Relaxed surfaces of HfCu2Ni3 (R3m)

Miller indices refer to the conventional cell with roughly a = 4.7 Å, c = 11.6 Å. A slab's termination, or an adsorbate's site, needn't be the most stable one. Unless it was free, the lattice is the bulk crystal's, which may come from another functional.

A (0001) slab (8 Cu, 4 Hf and 12 Ni atoms), relaxed in r2SCAN with the first 8 atoms held:
24
Lattice="4.74 0 0 -2.37 4.1049 0 0 0 28.8432" pbc="T T F"
Cu 0 0 11.779
Hf 2.37 1.368 12.298
Ni 0 1.377 13.701
Ni -1.177 3.416 13.701
Ni 1.177 3.416 13.701
Cu 2.37 1.368 15.142
Cu 0 2.737 15.6
Hf 0 0 16.12
Cu 0 0 7.791
Cu 2.37 1.368 7.815
Hf 0 2.737 8.599
Ni 1.186 0.685 9.858
Ni 3.554 0.685 9.858
Ni 2.37 2.735 9.858
Cu 0 2.737 11.337
Ni 2.37 0.009 17.515
Ni 1.193 2.048 17.515
Ni 3.547 2.048 17.515
Cu 0 0 18.969
Cu 2.37 1.368 19.419
Hf 0 2.737 19.917
Ni 1.167 0.674 21.296
Ni 3.573 0.674 21.296
Ni 2.37 2.757 21.296

A (10-11) slab (8 Cu, 4 Hf and 12 Ni atoms), relaxed in r2SCAN with the first 8 atoms held:
24
Lattice="4.7001 0 0 -2.31 4.0932 0 0 0 29.0163" pbc="T T F"
Hf 2.369 1.361 12.828
Ni -2.274 4.072 13.309
Cu 0.057 2.711 13.787
Ni 1.224 0.649 15.229
Cu 3.588 0.649 15.229
Ni 2.426 2.709 15.229
Hf 0.059 2.71 16.693
Ni 2.426 1.328 17.174
Cu 1.093 2.106 7.389
Ni 2.246 0.084 7.623
Ni 3.421 2.096 7.623
Hf 4.64 0.035 8.995
Ni 0.051 2.715 9.426
Cu 2.334 1.382 9.952
Ni 0.043 1.358 11.365
Cu -1.105 3.39 11.362
Ni 1.229 3.388 11.365
Cu -2.256 4.062 17.667
Ni -1.085 2.004 19.106
Cu 1.264 2.006 19.098
Ni 0.111 4.053 19.106
Hf -2.24 4.052 20.487
Ni 0.091 2.691 21.115
Cu 2.435 1.323 21.207

A (01-12) slab (20 Cu, 10 Hf and 30 Ni atoms), relaxed in r2SCAN with the first 26 atoms held:
60
Lattice="6.6752 0 0 0.0564 6.6749 0 0 0 31.6867" pbc="T T F"
Hf 3.407 3.296 12.519
Hf 0.098 6.633 12.519
Cu 2.583 0.761 13.329
Ni 0.918 2.44 13.328
Cu 5.949 4.098 13.329
Ni 4.284 5.778 13.328
Cu 5.089 1.6 14.175
Cu 1.779 4.937 14.175
Ni 0.918 0.746 15.008
Ni 2.612 2.426 15.008
Ni 4.284 4.084 15.008
Ni 5.977 5.763 15.008
Hf 0.098 3.267 15.856
Hf 3.464 6.605 15.856
Cu 5.949 0.733 16.666
Ni 4.284 2.412 16.666
Cu 2.639 4.07 16.666
Ni 0.974 5.749 16.666
Cu 1.779 1.572 17.512
Cu 5.145 4.909 17.512
Ni 4.284 0.718 18.345
Ni 5.977 2.397 18.345
Ni 0.974 4.055 18.345
Ni 2.668 5.735 18.345
Hf 3.464 3.239 19.193
Hf 0.154 6.576 19.193
Cu 5.076 1.612 7.837
Ni 0.818 0.939 8.343
Ni 2.67 2.294 8.319
Ni 4.415 4.024 8.319
Ni 5.786 5.865 8.343
Hf 0.065 3.328 9.278
Hf 3.403 6.638 9.278
Cu 2.6 4.11 9.884
Ni 0.925 5.799 9.896
Cu 5.911 0.771 10.035
Ni 4.229 2.467 10.029
Cu 1.728 1.627 10.848
Cu 5.09 4.961 10.849
Ni 0.93 4.114 11.637
Ni 2.609 5.78 11.637
Ni 4.229 0.77 11.683
Ni 5.926 2.453 11.684
Cu 2.634 0.709 20.001
Ni 0.966 2.392 20.008
Cu 5.995 4.052 20.015
Ni 4.347 5.714 20.027
Cu 5.152 1.549 20.821
Cu 1.83 4.874 20.821
Ni 0.953 0.694 21.678
Ni 2.664 2.39 21.678
Ni 4.351 3.995 21.762
Ni 6.066 5.695 21.762
Hf 0.16 3.204 22.433
Hf 3.611 6.456 22.405
Ni 4.356 2.122 23.258
Ni 1.264 5.675 23.258
Cu 6.153 0.687 23.512
Cu 2.684 3.865 23.511
Cu 1.903 1.447 23.838

A (11-20) slab (20 Cu, 10 Hf and 30 Ni atoms), relaxed in r2SCAN:
60
Lattice="8.1176 0 0 2.7677 7.7292 0 0 0 26.865" pbc="T T F"
Ni 5.714 1.376 7.67
Ni 2.385 1.532 7.651
Cu 8.091 1.335 8.443
Cu 5.426 5.204 8.6
Ni 4.174 7.229 8.733
Ni 6.816 3.326 8.758
Cu 4.126 2.884 8.859
Hf 1.411 3.804 8.86
Cu 9.548 6.84 8.884
Hf 6.82 7.692 8.877
Ni 3.382 5.299 9.729
Ni 7.513 5.327 9.754
Ni 6.162 1.446 9.902
Ni 1.952 1.458 9.908
Hf 0.042 0.014 11.085
Cu 4.052 1.493 11.091
Cu 8.142 2.908 11.1
Ni 2.706 3.396 11.063
Hf 5.483 3.892 11.067
Cu 9.496 5.358 11.052
Cu 5.468 6.776 11.122
Ni 8.138 7.253 11.095
Ni 3.443 5.343 12.197
Ni 7.464 5.311 12.199
Ni 2.036 1.485 12.273
Ni 6.093 1.466 12.283
Hf 4.086 0.011 13.445
Cu 8.109 1.477 13.449
Cu 4.095 2.916 13.432
Ni 6.772 3.39 13.438
Hf 1.411 3.876 13.42
Cu 5.434 5.341 13.416
Cu 9.538 6.781 13.433
Ni 4.097 7.255 13.427
Ni 3.418 5.331 14.582
Ni 7.479 5.35 14.592
Ni 2.021 1.447 14.666
Ni 6.117 1.478 14.668
Cu 8.143 2.911 15.743
Hf 0.04 0.027 15.798
Cu 4.053 1.494 15.813
Ni 2.695 3.388 15.77
Hf 5.485 3.879 15.78
Cu 9.495 5.358 15.774
Cu 5.467 6.772 15.765
Ni 8.149 7.26 15.802
Ni 3.488 5.31 16.963
Ni 7.395 5.323 16.957
Ni 6.057 1.435 17.136
Ni 2.07 1.462 17.111
Cu 4.105 2.975 17.981
Hf 1.377 3.828 17.988
Cu 9.569 6.749 18.006
Hf 6.854 7.669 18.005
Ni 6.849 3.365 18.132
Ni 4.141 7.191 18.107
Cu 8.101 1.34 18.265
Cu 5.416 5.199 18.422
Ni 3.039 5.241 19.195
Ni 7.828 5.396 19.214

A (10-14) slab (10 Cu, 5 Hf and 15 Ni atoms), relaxed in r2SCAN with the first 12 atoms held:
30
Lattice="4.74 0 0 0 6.6752 0 0 0 25.5819" pbc="T T F"
Cu 2.37 0.783 11.018
Ni 0 4.12 11.032
Ni 1.177 2.448 12.2
Ni 3.563 2.448 12.2
Cu 2.37 4.952 12.209
Hf 0 6.634 12.227
Ni 2.37 0.754 13.382
Cu 0 4.092 13.368
Ni 1.193 5.757 14.55
Ni 3.547 5.757 14.55
Cu 0 1.587 14.559
Hf 2.37 3.268 14.577
Ni 1.206 2.497 7.624
Ni 3.534 2.497 7.624
Hf 0 0.098 7.761
Cu 2.37 4.926 7.787
Ni 2.37 0.739 8.58
Cu 0 4.222 8.552
Cu 0 1.675 9.932
Hf 2.37 3.303 9.92
Ni 1.189 5.817 9.877
Ni 3.551 5.817 9.877
Cu 2.37 0.769 15.715
Ni 0 4.035 15.777
Hf 0 6.597 16.766
Cu 2.37 4.851 16.868
Ni 1.2 2.397 16.973
Ni 3.54 2.397 16.973
Ni 2.37 0.426 17.998
Cu 0 4.268 18.082

A (02-21) slab (12 Cu, 6 Hf and 18 Ni atoms), relaxed in r2SCAN with the first 12 atoms held:
36
Lattice="4.74 0 0 -2.37 7.7639 0 0 0 26.3679" pbc="T T F"
Cu 2.37 6.313 11.541
Hf 0 2.822 12.306
Ni 2.37 4.204 12.544
Ni 1.193 0.32 12.557
Ni 3.547 0.32 12.557
Cu 0 5.622 12.807
Cu 2.37 2.069 13.561
Hf 2.37 6.343 14.326
Ni 1.177 3.84 14.578
Ni 3.563 3.84 14.578
Ni 0 7.725 14.565
Cu 0 1.378 14.827
Cu 0 7.003 7.524
Ni 1.214 1.02 8.541
Ni 3.526 1.02 8.541
Hf 2.37 3.58 8.451
Ni 0 4.965 8.514
Cu 2.37 6.412 8.789
Cu 0 2.785 9.465
Hf 0 7.062 10.273
Ni 0 0.693 10.518
Ni -1.195 4.544 10.533
Ni 1.195 4.544 10.533
Cu 2.37 2.087 10.804
Cu 0 5.591 15.566
Hf 2.37 2.103 16.334
Ni 0 3.397 16.576
Ni -1.203 7.392 16.625
Ni 1.203 7.392 16.625
Cu 2.37 4.895 16.803
Cu 0 1.305 17.932
Hf 0 5.573 18.192
Cu 2.37 0.67 18.624
Ni 1.236 3.281 18.556
Ni 3.504 3.281 18.556
Ni 2.37 6.705 18.586

A (01-15) slab (12 Cu, 6 Hf and 18 Ni atoms), relaxed in r2SCAN with the first 12 atoms held:
36
Lattice="4.74 0 0 2.37 7.8363 0 0 0 26.2285" pbc="T T F"
Hf 2.37 0.681 11.503
Ni 1.177 3.153 11.729
Ni 3.563 3.153 11.729
Cu 2.37 7.07 11.717
Cu 4.74 5.652 11.985
Ni 4.74 1.373 12.724
Hf 2.37 4.934 13.505
Cu 4.74 3.486 13.718
Ni 3.563 7.406 13.731
Ni 5.917 7.406 13.731
Cu 2.37 2.068 13.986
Ni 4.74 5.625 14.725
Cu 4.74 6.188 7.647
Hf 4.74 0.078 7.697
Ni 1.147 2.624 7.733
Ni 3.593 2.624 7.733
Cu 2.37 4.958 8.147
Ni 2.37 0.731 8.542
Hf 4.74 4.25 9.573
Cu 2.37 2.792 9.705
Ni 3.55 6.771 9.673
Ni 5.93 6.771 9.673
Cu 4.74 1.423 10.031
Ni 2.37 4.968 10.722
Hf 4.74 1.337 15.445
Cu 4.74 7.755 15.718
Ni 1.201 3.834 15.777
Ni 3.539 3.834 15.777
Cu 2.37 6.34 15.963
Ni 2.37 2.033 16.754
Hf 4.74 5.6 17.373
Ni 1.145 0.275 17.69
Ni 3.595 0.275 17.69
Cu 4.74 2.685 17.727
Cu 2.37 4.058 17.899
Ni 2.37 6.265 18.509

A (11-23) slab (12 Cu, 6 Hf and 18 Ni atoms), relaxed in r2SCAN with the first 12 atoms held:
36
Lattice="4.7001 0 0 -2.31 7.8542 0 0 0 26.3245" pbc="T T F"
Cu -2.253 7.837 11.528
Ni 2.426 1.402 11.782
Ni -1.086 5.332 11.769
Cu 1.278 5.332 11.769
Hf 0.059 2.843 12.043
Ni 0.116 7.125 12.782
Cu 2.447 3.546 13.542
Cu 1.278 1.041 13.783
Ni 3.614 1.041 13.783
Ni 0.116 4.966 13.796
Hf 2.449 6.406 14.057
Ni 0.116 2.834 14.796
Cu -1.089 6.021 7.68
Cu 2.372 0.685 7.756
Ni 0.044 2.352 7.773
Ni 1.181 5.971 7.815
Hf 2.336 3.599 8.209
Ni 0.027 0.022 8.59
Cu 0.02 4.278 9.542
Cu 3.592 1.738 9.745
Ni 1.213 1.753 9.738
Ni 2.446 5.749 9.753
Hf 0.054 7.114 10.051
Ni 2.431 3.566 10.771
Cu 0.138 7.117 15.501
Ni 0.106 0.673 15.84
Cu -1.059 4.61 15.786
Ni 1.28 4.632 15.814
Hf 2.471 2.106 16.064
Ni 2.504 6.43 16.857
Cu 0.128 2.825 17.521
Ni 1.494 0.281 17.714
Ni 2.495 4.251 17.835
Hf 0.188 5.706 17.887
Cu 3.828 0.409 18.012
Ni 2.429 2.174 18.622

A (10-17) slab (14 Cu, 7 Hf and 21 Ni atoms), relaxed in r2SCAN with the first 16 atoms held:
42
Lattice="4.74 0 0 -2.37 10.3122 0 0 0 25.4324" pbc="T T F"
Ni 1.193 5.127 11.083
Ni 3.547 5.127 11.083
Cu 0 10.274 11.073
Cu 0 7.563 11.663
Ni 0 3.208 11.848
Hf 2.37 9.196 12.063
Ni 1.177 1.314 12.604
Ni 3.563 1.314 12.604
Cu 2.37 6.462 12.595
Cu 2.37 3.75 13.184
Ni 0 9.708 13.369
Hf 0 5.383 13.584
Cu 0 2.649 14.116
Ni -1.177 7.813 14.125
Ni 1.177 7.813 14.125
Cu 2.37 10.25 14.705
Hf 0 0.056 7.802
Cu 2.37 7.43 7.98
Ni 1.202 2.418 8.127
Ni 3.538 2.418 8.127
Ni 2.37 0.544 8.768
Cu 2.37 4.855 8.789
Hf 0 6.541 9.162
Cu 0 3.866 9.452
Ni -1.175 8.93 9.513
Ni 1.175 8.93 9.513
Cu 0 1.106 10.24
Ni 2.37 7.022 10.31
Hf 2.37 2.705 10.569
Ni 2.37 5.884 14.926
Hf 2.37 1.539 15.038
Cu 0 9.16 15.632
Ni 1.185 3.993 15.717
Ni 3.555 3.993 15.717
Cu 0 6.382 16.188
Ni 0 2.027 16.435
Hf 2.37 8.097 16.477
Ni 1.196 0.172 17.16
Ni 3.544 0.172 17.16
Cu 2.37 5.465 17.237
Cu 2.37 2.519 17.395
Ni 0 8.344 17.784
